Relaxed crystal structures

MnIrGa2 (I4/mmm), relaxed in PBEsol:
{"group": "I4/mmm", "cell": {"a": 3.99, "c": 6.803}, "sites": [["Mn", "2a", 0, 0, 0], ["Ir", "2b", 0, 0, 0.5], ["Ga", "4d", 0, 0.5, 0.25]]}

Mo2MnGa (Fm-3m), relaxed in PBEsol:
{"group": "Fm-3m", "cell": {"a": 6.06}, "sites": [["Ga", "4a", 0, 0, 0], ["Mn", "4b", 0.5, 0.5, 0.5], ["Mo", "8c", 0.25, 0.25, 0.25]]}

LiMnCuGa (F-43m), relaxed in r2SCAN:
{"group": "F-43m", "cell": {"a": 5.948}, "sites": [["Ga", "4a", 0, 0, 0], ["Mn", "4b", 0.5, 0.5, 0.5], ["Cu", "4c", 0.25, 0.25, 0.25], ["Li", "4d", 0.75, 0.75, 0.75]]}

Mn2GaN (P63/mmc), relaxed in PBEsol:
{"group": "P6_3/mmc", "cell": {"a": 2.862, "c": 11.999}, "sites": [["N", "2a", 0, 0, 0], ["Ga", "2d", "1/3", "2/3", 0.75], ["Mn", "4f", "1/3", "2/3", 0.0809]]}
